Relaxed crystal structures

CsTlBr2 (Amm2), relaxed in r2SCAN+rVV10:
{"group": "Amm2", "cell": {"a": 5.275, "b": 4.448, "c": 13.02}, "sites": [["Tl", "2a", 0, 0, 0.39], ["Br", "2a", 0, 0, 0.1621], ["Cs", "2b", 0.5, 0, 0.617], ["Br", "2b", 0.5, 0, 0.8908]]}

CsBrO3 (R3m), relaxed in r2SCAN+rVV10:
{"group": "R3m", "cell": {"a": 6.43, "c": 8.044}, "sites": [["Cs", "3a", 0, 0, 0], ["Br", "3a", 0, 0, 0.4682], ["O", "9b", 0.136, 0.272, 0.3824]]}

Cs3TlBr4 (Pmm2), relaxed in r2SCAN+rVV10:
{"group": "Pmm2", "cell": {"a": 16.753, "b": 4.179, "c": 4.186}, "sites": [["Tl", "1a", 0, 0, 0.08], ["Br", "2f", 0.114, 0.5, 0.522], ["Cs", "2e", 0.2426, 0, 0.0186], ["Br", "2f", 0.3713, 0.5, 0.5187], ["Cs", "1c", 0.5, 0, 0.0187]]}

Cs3TlBr4 (Pmmm), relaxed in r2SCAN+rVV10:
{"group": "Pmmm", "cell": {"a": 4.185, "b": 5.944, "c": 11.79}, "sites": [["Cs", "1a", 0, 0, 0], ["Cs", "2r", 0, 0.5, 0.2554], ["Tl", "1c", 0, 0, 0.5], ["Br", "1f", 0.5, 0.5, 0], ["Br", "1h", 0.5, 0.5, 0.5], ["Br", "2s", 0.5, 0, 0.2633]]}

CsSbTe2 (R-3m), relaxed in PBE:
{"group": "R-3m", "cell": {"a": 4.574, "c": 26.841}, "sites": [["Cs", "3a", 0, 0, 0], ["Sb", "3b", 0, 0, 0.5], ["Te", "6c", 0, 0, 0.2295]]}

CsTlTe (P63mc), relaxed in PBE:
{"group": "P6_3mc", "cell": {"a": 5.2, "c": 12.308}, "sites": [["Cs", "2a", 0, 0, 0.01], ["Te", "2b", "1/3", "2/3", 0.1968], ["Tl", "2b", "1/3", "2/3", 0.8015]]}

CsTlTe (R3m), relaxed in r2SCAN+rVV10:
{"group": "R3m", "cell": {"a": 4.891, "c": 19.533}, "sites": [["Te", "3a", 0, 0, 0], ["Cs", "3a", 0, 0, 0.2105], ["Tl", "3a", 0, 0, 0.7406]]}

CsTlTe (P3m1), relaxed in r2SCAN+rVV10:
{"group": "P3m1", "cell": {"a": 5.061, "c": 5.983}, "sites": [["Cs", "1a", 0, 0, 0], ["Te", "1b", "1/3", "2/3", 0.3922], ["Tl", "1c", "2/3", "1/3", 0.6089]]}

CsTl3Te2 (P3m1), relaxed in r2SCAN+rVV10:
{"group": "P3m1", "cell": {"a": 4.91, "c": 11.31}, "sites": [["Cs", "1a", 0, 0, 0], ["Te", "1b", "1/3", "2/3", 0.2055], ["Tl", "1c", "2/3", "1/3", 0.3337], ["Tl", "1a", 0, 0, 0.488], ["Te", "1b", "1/3", "2/3", 0.6497], ["Tl", "1c", "2/3", "1/3", 0.7742]]}
